Relaxed structures from a DFT study of Sb on Sn's site beside a vacancy of S in free-standing monolayer 1T-SnS2

They can include metastable forms and reference structures, such as a clean host or a free molecule. Learned potentials proposed many of the starting structures, and made any amorphous part.

A slab (S71SbSn35, charge +1), relaxed in HSE06:
107
Lattice="21.9573 0 0 -10.9787 19.0156 0 0 0 19" pbc="T T F"
S 3.849 4.298 7.831
S 18.111 4.298 7.81
S 0.004 4.114 7.91
S -1.846 7.383 7.948
S 7.374 4.23 8.046
S 14.578 4.23 8.026
S 1.848 7.382 7.956
S 5.537 7.435 8.014
S 16.418 7.439 7.999
S -0.001 10.556 8.034
S 1.881 1.008 8.072
S 5.52 1.033 8.088
S 9.157 1.05 8.099
S 12.791 1.049 8.088
S 16.434 1.032 8.064
S 20.082 1.005 8.059
S 10.974 4.234 8.075
S 9.165 7.426 8.071
S 12.785 7.428 8.063
S -3.671 10.57 8.054
S 3.669 10.566 8.058
S 7.341 10.606 8.099
S 10.977 10.617 8.126
S 14.613 10.61 8.095
S -5.499 13.744 8.132
S -1.835 13.725 8.094
S 1.83 13.723 8.09
S 5.496 13.739 8.124
S -3.664 16.886 8.121
S -0.004 16.89 8.101
S 3.658 16.883 8.106
S 9.174 13.809 8.196
S 12.782 13.812 8.2
S -7.339 16.881 8.186
S 7.338 16.878 8.17
S 10.98 17.118 8.397
Sn 2.081 3.223 9.092
Sn 19.875 3.222 9.075
Sn -0.001 6.303 9.347
Sn 3.698 6.366 9.4
Sn 18.256 6.367 9.382
Sn 5.574 3.161 9.477
Sn 9.171 3.172 9.538
Sn 12.784 3.172 9.526
Sn 16.381 3.16 9.451
Sn 7.343 6.354 9.495
Sn 10.978 6.353 9.527
Sn 14.612 6.354 9.477
Sn -1.829 9.493 9.462
Sn 1.825 9.493 9.466
Sn 5.498 9.52 9.51
Sn 12.801 9.527 9.547
Sn 16.457 9.521 9.502
Sn -3.655 12.668 9.546
Sn -0.002 12.663 9.527
Sn 3.651 12.668 9.542
Sn -0.002 19.006 9.55
Sn 3.63 19.005 9.536
Sn 9.154 9.527 9.552
Sn -7.313 12.684 9.592
Sn 7.31 12.684 9.588
Sn 10.978 12.697 9.632
Sn -5.471 15.842 9.604
Sn -1.824 15.833 9.558
Sn 1.82 15.833 9.551
Sn 5.468 15.842 9.588
Sn -7.293 19.012 9.572
Sn -3.635 19.005 9.557
Sn 7.288 19.012 9.55
Sn -9.113 15.849 9.732
Sn 9.11 15.849 9.724
Sb -0.003 0.036 9.946
S -1.817 5.131 10.719
S 1.809 5.133 10.731
S 18.339 2.198 10.85
S 3.612 2.199 10.872
S 5.465 5.281 10.891
S 16.491 5.278 10.868
S -3.637 8.395 10.902
S -0.003 8.357 10.87
S 3.633 8.398 10.913
S 7.327 2.132 10.99
S 10.981 2.119 10.997
S 14.632 2.132 10.969
S 9.144 5.297 10.973
S 12.818 5.295 10.962
S 7.305 8.444 10.968
S 14.652 8.44 10.958
S 10.98 8.455 10.992
S -5.465 11.585 10.999
S -1.819 11.568 10.961
S 1.816 11.57 10.961
S 5.462 11.589 11
S 9.134 11.616 11.04
S 12.821 11.614 11.04
S -3.636 14.769 11.023
S 0 14.764 10.998
S 3.635 14.772 11.013
S -5.46 17.985 11.029
S -1.818 17.954 11.011
S 1.821 17.955 11.001
S 5.456 17.987 11.008
S -7.263 14.753 11.094
S 7.258 14.755 11.084
S 10.975 14.796 11.129
S -8.997 17.915 11.19
S 8.986 17.916 11.179

A slab (S71SbSn35, charge +1), relaxed in HSE06:
107
Lattice="21.9573 0 0 -10.9787 19.0156 0 0 0 19" pbc="T T F"
S 3.845 4.295 7.816
S 18.112 4.295 7.816
S 0 4.111 7.909
S -1.846 7.377 7.941
S 1.846 7.377 7.941
S 7.375 4.229 8.026
S 14.582 4.229 8.026
S 5.538 7.434 7.994
S 16.419 7.434 7.993
S -3.67 10.566 8.037
S 0 10.553 8.014
S 3.671 10.566 8.037
S 1.875 1.008 8.068
S 5.519 1.033 8.068
S 9.16 1.049 8.08
S 12.797 1.049 8.08
S 16.438 1.033 8.068
S 20.083 1.008 8.068
S 10.979 4.233 8.062
S 9.168 7.425 8.053
S 12.789 7.425 8.053
S 7.343 10.607 8.08
S 10.979 10.617 8.111
S 14.614 10.607 8.08
S -5.5 13.742 8.111
S -1.833 13.724 8.07
S 1.833 13.724 8.07
S 5.5 13.742 8.111
S -3.663 16.886 8.098
S 0 16.891 8.083
S 3.663 16.886 8.098
S 9.176 13.812 8.186
S 12.782 13.812 8.186
S -7.342 16.882 8.17
S 7.342 16.882 8.17
S 10.979 17.121 8.396
Sn 2.081 3.222 9.085
Sn 19.876 3.222 9.085
Sn 0 6.302 9.34
Sn 3.701 6.366 9.381
Sn 18.257 6.365 9.381
Sn -1.827 9.492 9.445
Sn 1.827 9.492 9.446
Sn 5.575 3.16 9.458
Sn 9.173 3.172 9.52
Sn 12.785 3.172 9.52
Sn 16.382 3.16 9.457
Sn 7.345 6.353 9.474
Sn 10.979 6.352 9.513
Sn 14.613 6.353 9.474
Sn 5.499 9.519 9.489
Sn 9.155 9.525 9.534
Sn 12.802 9.525 9.534
Sn 16.458 9.519 9.488
Sn -3.653 12.667 9.523
Sn 0 12.662 9.504
Sn 3.653 12.667 9.523
Sn -1.822 15.833 9.535
Sn 1.822 15.833 9.535
Sn -3.633 19.004 9.535
Sn 0 19.005 9.534
Sn 3.633 19.004 9.534
Sn -7.312 12.683 9.574
Sn 7.312 12.683 9.574
Sn 10.979 12.695 9.619
Sn -5.47 15.842 9.582
Sn 5.47 15.842 9.582
Sn -7.291 19.013 9.557
Sn 7.291 19.013 9.557
Sn -9.112 15.847 9.721
Sn 9.112 15.847 9.721
Sb 0 0.031 9.957
S -1.814 5.134 10.721
S 1.814 5.134 10.721
S 3.62 2.198 10.859
S 18.337 2.198 10.859
S 5.468 5.281 10.871
S 16.489 5.281 10.87
S -3.635 8.398 10.892
S 0 8.359 10.855
S 3.635 8.398 10.893
S 7.305 8.443 10.948
S 14.652 8.443 10.948
S -1.817 11.57 10.941
S 1.817 11.57 10.941
S 7.328 2.13 10.969
S 10.979 2.118 10.983
S 14.629 2.13 10.969
S 9.143 5.296 10.955
S 12.815 5.296 10.955
S 10.979 8.455 10.978
S -5.462 11.586 10.981
S 5.462 11.586 10.981
S 9.135 11.613 11.024
S 12.823 11.613 11.024
S -3.634 14.769 10.999
S 0 14.761 10.977
S 3.634 14.769 10.999
S -5.456 17.983 11.008
S -1.818 17.952 10.99
S 1.819 17.952 10.99
S 5.456 17.983 11.008
S -7.258 14.751 11.076
S 7.258 14.751 11.076
S 10.979 14.792 11.12
S -8.99 17.911 11.184
S 8.989 17.911 11.184

A slab (S71SbSn35, net moment 1 μB), relaxed in HSE06:
107
Lattice="21.9573 0 0 -10.9787 19.0156 0 0 0 19" pbc="T T F"
S 3.866 4.328 7.831
S 0.035 4.218 7.924
S 1.861 1.045 8.004
S -1.851 7.39 8.035
S 1.844 7.406 8.005
S 5.541 7.445 8.036
S 20.001 0.917 8.072
S 5.507 1.042 8.063
S 12.789 1.049 8.128
S 16.413 1.033 8.142
S 9.155 1.056 8.102
S 7.385 4.237 8.051
S 10.999 4.232 8.11
S 14.636 4.218 8.128
S 18.268 4.202 8.095
S 9.18 7.422 8.094
S 12.817 7.409 8.118
S 16.463 7.389 8.104
S -3.668 10.566 8.089
S -0.009 10.566 8.064
S 3.669 10.573 8.082
S 7.342 10.602 8.117
S 10.988 10.604 8.143
S 14.629 10.587 8.124
S -5.499 13.739 8.125
S -1.839 13.728 8.102
S 1.822 13.727 8.108
S 5.483 13.729 8.144
S -7.34 16.881 8.139
S -3.665 16.888 8.103
S -0.01 16.895 8.113
S 3.639 16.885 8.138
S 9.163 13.791 8.196
S 12.783 13.8 8.193
S 7.296 16.862 8.194
S 10.962 17.063 8.333
Sn 2.047 3.269 9.046
Sn -0.003 6.307 9.43
Sn 3.693 6.379 9.429
Sn 3.641 0.005 9.53
Sn 20.063 3.115 9.473
Sn 5.553 3.167 9.461
Sn 9.168 3.174 9.549
Sn -3.651 6.328 9.54
Sn 7.345 6.354 9.508
Sn -1.827 9.491 9.512
Sn 1.825 9.501 9.496
Sn 5.5 9.522 9.534
Sn -0.009 12.666 9.542
Sn -3.656 19.011 9.538
Sn 16.438 3.145 9.593
Sn 12.801 3.168 9.578
Sn 10.992 6.349 9.561
Sn 14.643 6.338 9.569
Sn -5.485 9.507 9.551
Sn 9.161 9.525 9.569
Sn 12.814 9.519 9.577
Sn -7.314 12.688 9.591
Sn -3.662 12.671 9.556
Sn 3.646 12.667 9.563
Sn 7.31 12.682 9.603
Sn 10.981 12.701 9.632
Sn -1.837 15.84 9.557
Sn 1.811 15.835 9.57
Sn 5.456 15.831 9.614
Sn -5.489 15.855 9.578
Sn -0.012 19.009 9.568
Sn 3.624 19.003 9.592
Sn 7.257 18.997 9.611
Sn 9.101 15.849 9.709
Sn -9.127 15.877 9.704
Sb 21.861 0.077 9.783
S 3.579 2.209 10.824
S 1.849 5.151 10.77
S -1.786 5.319 10.947
S 5.477 5.282 10.897
S 0.023 8.403 10.923
S 3.653 8.413 10.944
S 7.305 2.135 10.977
S 10.958 2.117 11.02
S 14.597 2.115 11.043
S 9.142 5.295 10.99
S 12.806 5.292 11.02
S 16.479 5.282 11.01
S -3.643 8.443 10.98
S 7.316 8.445 10.985
S 10.981 8.456 11.019
S 14.649 8.455 11.013
S -5.474 11.607 11.015
S -1.824 11.593 10.986
S 1.818 11.587 10.985
S 5.467 11.59 11.02
S 9.142 11.615 11.049
S 12.821 11.621 11.047
S -3.654 14.786 11.014
S -0.015 14.771 11.009
S 3.622 14.761 11.036
S 1.795 17.947 11.031
S -5.476 17.998 10.992
S -1.841 17.96 11.007
S 18.221 2.083 11.053
S 7.266 14.743 11.097
S -7.274 14.766 11.068
S 10.972 14.799 11.112
S -8.992 17.931 11.129
S 5.427 17.942 11.059
S 9 17.901 11.169

A slab (S71SbSn35, net moment 1 μB), relaxed in HSE06:
107
Lattice="21.9573 0 0 -10.9787 19.0156 0 0 0 19" pbc="T T F"
S 3.841 4.291 7.837
S 18.117 4.29 7.838
S 0.001 4.092 7.897
S 1.872 1.003 8.04
S 20.085 1.001 8.042
S 7.377 4.222 8.034
S 14.582 4.221 8.035
S -1.863 7.379 7.953
S 1.863 7.378 7.953
S 5.53 7.429 8.008
S 16.427 7.428 8.007
S -3.669 10.556 8.041
S 0 10.55 8.018
S 3.669 10.556 8.041
S 5.533 1.036 8.062
S 16.425 1.036 8.064
S 9.157 1.051 8.079
S 12.8 1.051 8.079
S 10.979 4.234 8.07
S 9.173 7.423 8.062
S 12.784 7.423 8.062
S 7.342 10.603 8.082
S 10.979 10.61 8.11
S 14.615 10.603 8.082
S -5.502 13.74 8.102
S -1.826 13.722 8.065
S 1.826 13.722 8.065
S 5.502 13.739 8.103
S -3.658 16.886 8.088
S 0 16.885 8.076
S 3.659 16.886 8.089
S 9.17 13.81 8.173
S 12.787 13.81 8.173
S -7.335 16.877 8.151
S 7.336 16.878 8.154
S 10.978 17.113 8.361
Sn 2.065 3.218 9.103
Sn 19.894 3.217 9.105
Sn 0 6.288 9.363
Sn 3.694 6.361 9.404
Sn 18.263 6.361 9.404
Sn 3.685 0.001 9.541
Sn 18.272 0.001 9.544
Sn 5.569 3.16 9.466
Sn 9.171 3.172 9.526
Sn 12.786 3.172 9.526
Sn 16.388 3.16 9.467
Sn 7.341 6.351 9.488
Sn 10.979 6.352 9.524
Sn 14.616 6.351 9.488
Sn -1.825 9.482 9.454
Sn 1.825 9.482 9.454
Sn 5.498 9.516 9.498
Sn 9.154 9.526 9.538
Sn 12.803 9.526 9.538
Sn 16.459 9.516 9.497
Sn -3.652 12.663 9.52
Sn 0 12.656 9.502
Sn 3.652 12.663 9.521
Sn -1.822 15.831 9.527
Sn 1.822 15.831 9.528
Sn -3.634 19.004 9.53
Sn 0 19.005 9.532
Sn 3.634 19.004 9.531
Sn -7.312 12.686 9.566
Sn 7.312 12.686 9.567
Sn 10.979 12.701 9.609
Sn -5.47 15.844 9.569
Sn 5.47 15.844 9.57
Sn -9.113 15.858 9.701
Sn 9.113 15.858 9.703
Sb 0 0.05 9.897
S -1.844 5.144 10.756
S 1.844 5.143 10.755
S 3.617 2.197 10.865
S 18.34 2.197 10.867
S 5.466 5.28 10.888
S 16.491 5.28 10.888
S -3.641 8.404 10.906
S 0 8.375 10.873
S 3.641 8.404 10.907
S -1.813 11.57 10.942
S 1.812 11.571 10.943
S 7.33 2.125 10.973
S 10.978 2.121 10.988
S 14.628 2.125 10.974
S 9.151 5.295 10.967
S 12.806 5.296 10.967
S 7.309 8.454 10.959
S 10.979 8.459 10.984
S 14.647 8.455 10.959
S -5.471 11.593 10.981
S 5.471 11.592 10.982
S 9.132 11.62 11.02
S 12.825 11.62 11.02
S -3.636 14.774 10.991
S 0 14.761 10.972
S 3.636 14.774 10.992
S -1.823 17.949 10.986
S 1.823 17.949 10.986
S -5.448 17.979 10.999
S 5.448 17.979 11.001
S -7.262 14.755 11.062
S 7.263 14.755 11.063
S 10.979 14.803 11.105
S -8.997 17.918 11.162
S 8.999 17.917 11.163

A slab (S71SbSn35, charge -1), relaxed in HSE06:
107
Lattice="21.9573 0 0 -10.9787 19.0156 0 0 0 19" pbc="T T F"
S 3.871 4.348 7.812
S 1.857 1.077 7.932
S 0.053 4.296 7.921
S 5.491 1.052 8.009
S 9.15 1.065 8.045
S 7.387 4.246 8.019
S 1.848 7.426 8.002
S 5.544 7.45 8.021
S -0.014 10.567 8.023
S -1.845 13.728 8.032
S 1.823 13.727 8.046
S -3.673 16.891 8.026
S -0.014 16.901 8.043
S 19.948 0.864 8.062
S 12.791 1.055 8.093
S 11.015 4.235 8.09
S 16.496 7.349 8.144
S -1.859 7.385 8.06
S 9.189 7.42 8.079
S 12.838 7.395 8.122
S -3.667 10.556 8.056
S 3.676 10.574 8.05
S 7.346 10.594 8.099
S 10.993 10.592 8.126
S 14.636 10.566 8.102
S -5.504 13.735 8.064
S 5.483 13.717 8.107
S -7.347 16.879 8.072
S 3.633 16.89 8.093
S 16.406 1.047 8.154
S 14.685 4.212 8.165
S 9.156 13.771 8.166
S 12.781 13.787 8.159
S 7.271 16.846 8.173
S 18.412 4.122 8.323
S 10.954 16.996 8.262
Sn 2.011 3.301 9.001
Sn 5.533 3.171 9.42
Sn 3.686 6.389 9.421
Sn 3.605 0.008 9.473
Sn 7.308 -0.001 9.467
Sn 9.164 3.174 9.509
Sn -0.004 6.305 9.454
Sn 11.002 6.344 9.549
Sn 7.345 6.353 9.488
Sn -5.472 9.497 9.539
Sn -1.824 9.486 9.497
Sn 1.827 9.51 9.465
Sn 5.502 9.522 9.517
Sn -7.313 12.687 9.547
Sn -3.666 12.672 9.496
Sn -0.012 12.668 9.476
Sn 3.645 12.668 9.516
Sn -1.845 15.845 9.478
Sn 1.806 15.838 9.503
Sn -5.502 15.864 9.508
Sn -0.017 19.012 9.508
Sb 21.783 0.084 9.636
Sn 12.814 3.163 9.564
Sn -3.614 6.297 9.629
Sn 14.667 6.325 9.599
Sn 9.167 9.521 9.554
Sn 12.822 9.512 9.565
Sn 7.312 12.679 9.58
Sn 10.984 12.701 9.606
Sn 5.45 15.824 9.577
Sn 3.624 19.005 9.571
Sn 7.244 18.998 9.616
Sn 16.486 3.134 9.67
Sn 9.094 15.848 9.667
Sn -9.135 15.892 9.664
Sn -1.727 3.041 9.891
S 3.555 2.217 10.768
S 1.879 5.177 10.779
S 7.294 2.131 10.924
S 5.486 5.283 10.874
S 0.046 8.45 10.911
S 3.667 8.433 10.93
S -1.824 11.617 10.936
S 1.817 11.609 10.937
S -3.658 14.796 10.939
S -0.024 14.778 10.935
S -5.473 18.003 10.919
S -1.849 17.959 10.933
S 10.939 2.107 10.978
S 14.555 2.097 11.047
S 9.143 5.288 10.964
S 12.796 5.285 11.02
S 7.323 8.444 10.968
S -3.65 8.489 10.99
S 10.983 8.453 11.006
S 14.649 8.465 11.014
S -5.472 11.623 10.973
S 5.465 11.594 10.992
S 9.146 11.609 11.028
S 12.826 11.621 11.019
S -7.269 14.764 11.01
S 3.606 14.755 10.985
S 1.775 17.936 10.979
S 5.401 17.905 11.038
S 16.465 5.29 11.083
S -1.752 5.495 11.098
S 7.265 14.731 11.068
S 10.968 14.792 11.078
S -8.95 17.917 11.086
S 9.002 17.886 11.135
S 18.093 1.975 11.188

A slab (S71SbSn35, charge -2, net moment 1 μB), relaxed in HSE06:
107
Lattice="21.9573 0 0 -10.9787 19.0156 0 0 0 19" pbc="T T F"
S 3.87 4.348 7.819
S 1.86 1.064 7.919
S 0.044 4.31 7.905
S 19.946 0.862 8.042
S 5.495 1.051 8.017
S 7.375 4.253 8.024
S 1.847 7.433 8.007
S 5.545 7.436 8.025
S -0.003 10.576 8.038
S -3.66 16.899 8.043
S 9.152 1.052 8.06
S 12.79 1.051 8.108
S 11.024 4.239 8.096
S 16.495 7.35 8.143
S -1.857 7.38 8.063
S 9.188 7.418 8.08
S 12.839 7.38 8.119
S -3.675 10.565 8.065
S 3.663 10.584 8.063
S 7.355 10.6 8.1
S 10.98 10.6 8.12
S 14.649 10.572 8.1
S -5.501 13.726 8.072
S -1.843 13.731 8.055
S 1.823 13.718 8.068
S 5.476 13.72 8.119
S -7.353 16.887 8.074
S -0.024 16.908 8.066
S 3.638 16.895 8.109
S 16.404 1.041 8.157
S 14.675 4.216 8.167
S 9.154 13.759 8.163
S 12.783 13.786 8.155
S 7.259 16.851 8.173
S 10.961 16.993 8.249
S 18.413 4.128 8.313
Sn 1.998 3.296 8.998
Sn 5.531 3.171 9.428
Sn 3.684 6.389 9.428
Sn 3.605 0.009 9.477
Sn 7.308 0.001 9.486
Sn 9.163 3.176 9.522
Sn -0.003 6.307 9.454
Sn 7.344 6.354 9.493
Sn -5.474 9.497 9.543
Sn -1.824 9.489 9.509
Sn 1.828 9.511 9.482
Sn 5.503 9.522 9.527
Sn -7.315 12.687 9.55
Sn -3.667 12.673 9.513
Sn -0.013 12.669 9.502
Sn 3.645 12.668 9.538
Sn -1.846 15.846 9.505
Sn 1.805 15.838 9.53
Sn -5.502 15.864 9.521
Sn -0.018 19.014 9.532
Sb 21.786 0.089 9.613
Sn 12.813 3.164 9.574
Sn -3.614 6.298 9.627
Sn 11.001 6.345 9.552
Sn 14.665 6.326 9.6
Sn 9.166 9.521 9.555
Sn 12.82 9.512 9.563
Sn 7.31 12.678 9.585
Sn 10.983 12.7 9.603
Sn 5.449 15.825 9.59
Sn 3.624 19.004 9.585
Sn 7.248 18.999 9.609
Sn 16.487 3.136 9.671
Sn 9.095 15.847 9.663
Sn -9.136 15.891 9.659
Sn -1.72 3.045 9.865
S 3.56 2.209 10.775
S 1.873 5.185 10.784
S 7.28 2.127 10.94
S 5.483 5.282 10.882
S 0.052 8.44 10.923
S 3.655 8.424 10.943
S -5.48 18.015 10.934
S 10.951 2.103 10.998
S 9.143 5.304 10.975
S 12.798 5.288 11.027
S 7.336 8.436 10.978
S 10.972 8.448 11.011
S -3.662 8.48 10.997
S 14.659 8.459 11.019
S -5.478 11.621 10.983
S -1.829 11.627 10.958
S 1.818 11.607 10.961
S 5.467 11.609 11.009
S 9.149 11.611 11.03
S 12.824 11.635 11.023
S -7.286 14.76 11.017
S -3.653 14.789 10.963
S -0.037 14.773 10.966
S 3.619 14.752 11.009
S 5.409 17.91 11.047
S -1.852 17.963 10.959
S 1.776 17.951 11.004
S 14.556 2.097 11.057
S 16.467 5.297 11.085
S -1.754 5.483 11.094
S 7.262 14.732 11.074
S 10.978 14.79 11.076
S -8.963 17.919 11.082
S 9.007 17.899 11.126
S 18.112 1.976 11.181

A slab (S71SbSn35, charge +2, net moment 1 μB), relaxed in rev-vdW-DF2:
107
Lattice="22.0974 0 0 -11.0487 19.1369 0 0 0 19" pbc="T T F"
S 3.831 4.319 7.872
S 18.265 4.318 7.872
S -0.002 4.152 7.996
S 7.412 4.255 8.047
S 14.685 4.255 8.049
S -1.847 7.432 8.016
S 1.848 7.435 8.016
S 5.559 7.476 8.033
S 16.539 7.475 8.034
S 1.844 1.04 8.061
S 16.565 1.05 8.08
S 20.25 1.039 8.064
S 5.532 1.051 8.075
S 9.213 1.058 8.105
S 12.885 1.057 8.107
S 11.049 4.254 8.083
S 9.222 7.458 8.068
S 12.876 7.458 8.069
S -3.687 10.634 8.084
S 0 10.63 8.078
S 3.688 10.636 8.086
S 11.049 10.649 8.093
S 7.377 10.654 8.091
S 14.72 10.652 8.089
S -5.528 13.826 8.121
S -1.842 13.82 8.114
S 1.843 13.82 8.116
S 5.528 13.828 8.126
S 9.215 13.847 8.121
S 12.881 13.847 8.119
S -7.377 16.998 8.133
S -3.686 17.003 8.12
S 0.001 17.004 8.121
S 3.686 17.003 8.125
S 7.376 16.999 8.139
S 11.048 17.083 8.156
Sn 2.072 3.286 9.22
Sn 20.022 3.287 9.221
Sn 5.604 3.194 9.51
Sn 16.493 3.192 9.513
Sn 0.001 6.388 9.479
Sn 3.725 6.427 9.478
Sn 7.39 6.393 9.535
Sn 14.708 6.392 9.537
Sn 18.374 6.427 9.478
Sn -1.84 9.572 9.549
Sn 1.84 9.573 9.549
Sn 9.229 3.193 9.575
Sn 12.868 3.192 9.577
Sn 11.049 6.386 9.566
Sn 5.534 9.581 9.562
Sn 9.212 9.572 9.574
Sn 12.886 9.572 9.574
Sn 16.563 9.58 9.56
Sn -7.355 12.745 9.599
Sn 7.355 12.745 9.603
Sn 11.048 12.745 9.599
Sn -3.674 12.752 9.596
Sn 0 12.754 9.594
Sn 3.675 12.752 9.6
Sn -9.162 15.897 9.642
Sn -5.498 15.934 9.618
Sn -1.832 15.938 9.61
Sn 1.832 15.938 9.613
Sn 5.498 15.934 9.625
Sn 9.163 15.898 9.646
Sb 11.048 19.043 9.636
Sn -7.315 19.121 9.584
Sn -3.656 19.127 9.591
Sn 0 19.129 9.602
Sn 3.655 19.126 9.596
Sn 7.316 19.121 9.59
S 3.604 2.18 10.947
S -1.827 5.202 10.887
S 1.828 5.203 10.886
S 18.493 2.18 10.951
S 5.5 5.306 10.978
S 9.198 5.322 11.047
S 12.899 5.322 11.048
S 16.598 5.306 10.98
S -0.001 8.449 11.012
S -3.668 8.468 11.023
S 3.668 8.469 11.023
S 7.358 8.496 11.044
S 14.74 8.497 11.044
S 7.35 2.137 11.055
S 11.048 2.131 11.078
S 14.746 2.137 11.059
S 11.049 8.507 11.058
S -5.515 11.677 11.077
S -1.836 11.664 11.068
S 1.835 11.664 11.07
S 5.515 11.676 11.08
S 9.205 11.696 11.078
S 12.893 11.697 11.076
S -7.344 14.873 11.117
S -3.674 14.874 11.098
S -0.001 14.869 11.096
S 3.672 14.873 11.103
S 7.345 14.873 11.122
S 11.05 14.902 11.092
S -9.158 18.06 11.123
S -5.52 18.089 11.09
S -1.841 18.073 11.092
S 1.839 18.073 11.094
S 5.519 18.089 11.096
S 9.16 18.06 11.128

A slab (S71SbSn35, charge +1), relaxed in rev-vdW-DF2:
107
Lattice="22.0974 0 0 -11.0487 19.1369 0 0 0 19" pbc="T T F"
S 3.862 4.321 7.792
S 18.237 4.321 7.786
S 0.002 4.15 7.86
S -1.858 7.432 7.912
S 1.86 7.432 7.913
S 1.875 1.007 8.032
S 5.546 1.037 8.039
S 16.552 1.036 8.033
S 20.226 1.006 8.031
S 12.879 1.057 8.049
S 7.419 4.254 7.998
S 11.047 4.259 8.034
S 14.677 4.255 7.993
S 5.572 7.481 7.967
S 9.226 7.471 8.024
S 12.87 7.471 8.023
S 16.526 7.482 7.964
S -3.693 10.635 8.012
S 0 10.623 7.99
S 3.693 10.634 8.012
S 7.389 10.672 8.05
S -1.845 13.813 8.045
S 1.844 13.812 8.044
S 9.217 1.057 8.052
S 11.049 10.681 8.079
S 14.708 10.673 8.05
S -5.532 13.83 8.08
S 5.532 13.828 8.078
S 9.236 13.899 8.147
S 12.862 13.9 8.149
S -7.387 16.986 8.134
S -3.687 16.993 8.068
S -0.001 17 8.054
S 3.686 16.991 8.064
S 7.388 16.985 8.13
S 11.049 17.238 8.358
Sn 2.079 3.242 9.087
Sn 20.019 3.242 9.082
Sn 0 6.351 9.343
Sn 3.723 6.406 9.389
Sn 18.375 6.405 9.385
Sn 5.604 3.181 9.461
Sn 9.229 3.192 9.527
Sn 12.869 3.191 9.523
Sn 16.494 3.18 9.454
Sn 7.39 6.393 9.48
Sn 11.049 6.392 9.519
Sn 14.708 6.392 9.476
Sn -1.839 9.555 9.457
Sn 1.839 9.555 9.457
Sn 5.534 9.579 9.496
Sn 9.213 9.585 9.538
Sn 12.884 9.585 9.538
Sn 16.563 9.579 9.495
Sn -3.677 12.749 9.533
Sn 0 12.744 9.514
Sn 3.677 12.749 9.531
Sn -1.834 15.934 9.542
Sn 1.834 15.934 9.541
Sn -3.658 19.125 9.539
Sn 0 19.126 9.54
Sn 3.659 19.125 9.533
Sn -7.359 12.764 9.575
Sn 7.359 12.764 9.573
Sn 11.048 12.776 9.616
Sn -5.506 15.942 9.585
Sn 5.506 15.942 9.581
Sn -7.34 19.129 9.561
Sn 7.34 19.128 9.557
Sn -9.173 15.951 9.716
Sn 9.173 15.951 9.714
Sb 0 0.055 9.938
S -1.817 5.166 10.757
S 1.817 5.168 10.76
S 3.626 2.212 10.893
S 18.471 2.212 10.887
S 5.502 5.313 10.912
S 16.596 5.312 10.907
S -3.659 8.448 10.935
S 0 8.415 10.9
S 3.659 8.45 10.937
S 7.367 2.144 11.008
S 11.05 2.13 11.022
S 14.732 2.144 11.002
S 9.2 5.328 10.995
S 12.898 5.327 10.993
S 7.353 8.496 10.989
S 11.049 8.507 11.017
S 14.745 8.495 10.987
S -1.83 11.645 10.986
S 1.83 11.646 10.986
S -5.5 11.659 11.021
S 5.5 11.66 11.021
S -3.659 14.864 11.041
S 0 14.858 11.019
S 3.66 14.865 11.038
S -5.492 18.098 11.047
S -1.83 18.068 11.03
S 1.832 18.068 11.027
S 5.492 18.098 11.042
S 9.194 11.687 11.059
S 12.903 11.687 11.06
S -7.31 14.845 11.109
S 7.308 14.846 11.106
S 11.048 14.887 11.151
S -9.041 18.026 11.214
S 9.04 18.026 11.212

A slab (S71SbSn35, net moment 1 μB), relaxed in rev-vdW-DF2:
107
Lattice="22.0974 0 0 -11.0487 19.1369 0 0 0 19" pbc="T T F"
S 3.873 4.34 7.8
S 0.038 4.224 7.873
S 20.162 0.929 8.023
S 1.865 1.035 7.98
S 5.541 1.042 8.022
S 7.43 4.261 8.006
S 18.347 4.252 7.985
S -1.863 7.437 7.972
S 1.853 7.44 7.953
S 16.557 7.444 8.032
S 5.572 7.488 7.989
S 9.233 7.466 8.043
S -3.689 10.634 8.033
S -0.01 10.631 8.011
S 3.694 10.639 8.034
S -1.848 13.814 8.05
S 16.535 1.04 8.085
S 9.215 1.062 8.055
S 12.877 1.054 8.074
S 14.721 4.247 8.06
S 11.062 4.258 8.058
S 12.891 7.459 8.059
S 7.386 10.67 8.067
S 11.055 10.673 8.09
S 14.716 10.658 8.067
S -5.534 13.828 8.074
S 1.839 13.814 8.056
S 5.522 13.819 8.093
S 9.227 13.888 8.148
S 12.861 13.887 8.141
S -7.384 16.989 8.101
S -3.69 16.995 8.056
S -0.003 17.003 8.062
S 3.67 16.995 8.086
S 7.362 16.981 8.148
S 11.036 17.189 8.299
Sn 2.056 3.274 9.066
Sn 20.155 3.164 9.365
Sn -0.005 6.349 9.41
Sn 3.715 6.413 9.416
Sn 3.68 -0.001 9.53
Sn 5.59 3.185 9.455
Sn 9.227 3.192 9.536
Sn 7.39 6.392 9.495
Sn 11.058 6.389 9.542
Sn 14.73 6.381 9.536
Sn 18.41 6.376 9.492
Sn -5.525 9.57 9.526
Sn -1.84 9.551 9.489
Sn 1.835 9.558 9.482
Sn 5.533 9.581 9.52
Sn -0.006 12.745 9.524
Sn 3.672 12.749 9.547
Sn -3.684 12.751 9.537
Sn -1.844 15.939 9.541
Sn -3.673 19.129 9.528
Sn 12.882 3.189 9.557
Sn 16.536 3.17 9.55
Sn 9.217 9.585 9.552
Sn 12.892 9.58 9.556
Sn -7.362 12.769 9.572
Sn 7.358 12.765 9.587
Sn 11.05 12.781 9.616
Sn 1.828 15.937 9.553
Sn 5.499 15.938 9.599
Sn -5.519 15.952 9.567
Sn -0.006 19.13 9.551
Sn 3.656 19.126 9.57
Sn 7.323 19.124 9.597
Sn -9.187 15.973 9.691
Sn 9.168 15.955 9.704
Sb 22.043 0.081 9.809
S 1.849 5.18 10.799
S 3.598 2.213 10.866
S -1.808 5.322 10.932
S 5.508 5.316 10.924
S 0.01 8.447 10.941
S 7.355 2.144 11.003
S 11.031 2.128 11.039
S 18.371 2.127 11.039
S 9.2 5.327 11.01
S 12.89 5.33 11.031
S 16.587 5.316 11.002
S -3.666 8.481 10.984
S 3.674 8.459 10.964
S 7.358 8.497 11.005
S 11.051 8.509 11.034
S 14.738 8.505 11.022
S -5.509 11.68 11.03
S -1.836 11.662 11.001
S 1.829 11.661 11.003
S 5.502 11.664 11.039
S -3.675 14.875 11.034
S -0.01 14.863 11.025
S -5.505 18.106 11.023
S -1.846 18.073 11.028
S 1.815 18.063 11.047
S 14.709 2.134 11.052
S 9.199 11.69 11.068
S 12.902 11.693 11.064
S 7.319 14.839 11.117
S -7.321 14.858 11.089
S 3.648 14.858 11.054
S 11.044 14.889 11.139
S 5.475 18.073 11.076
S -9.05 18.05 11.165
S 9.063 18.021 11.2
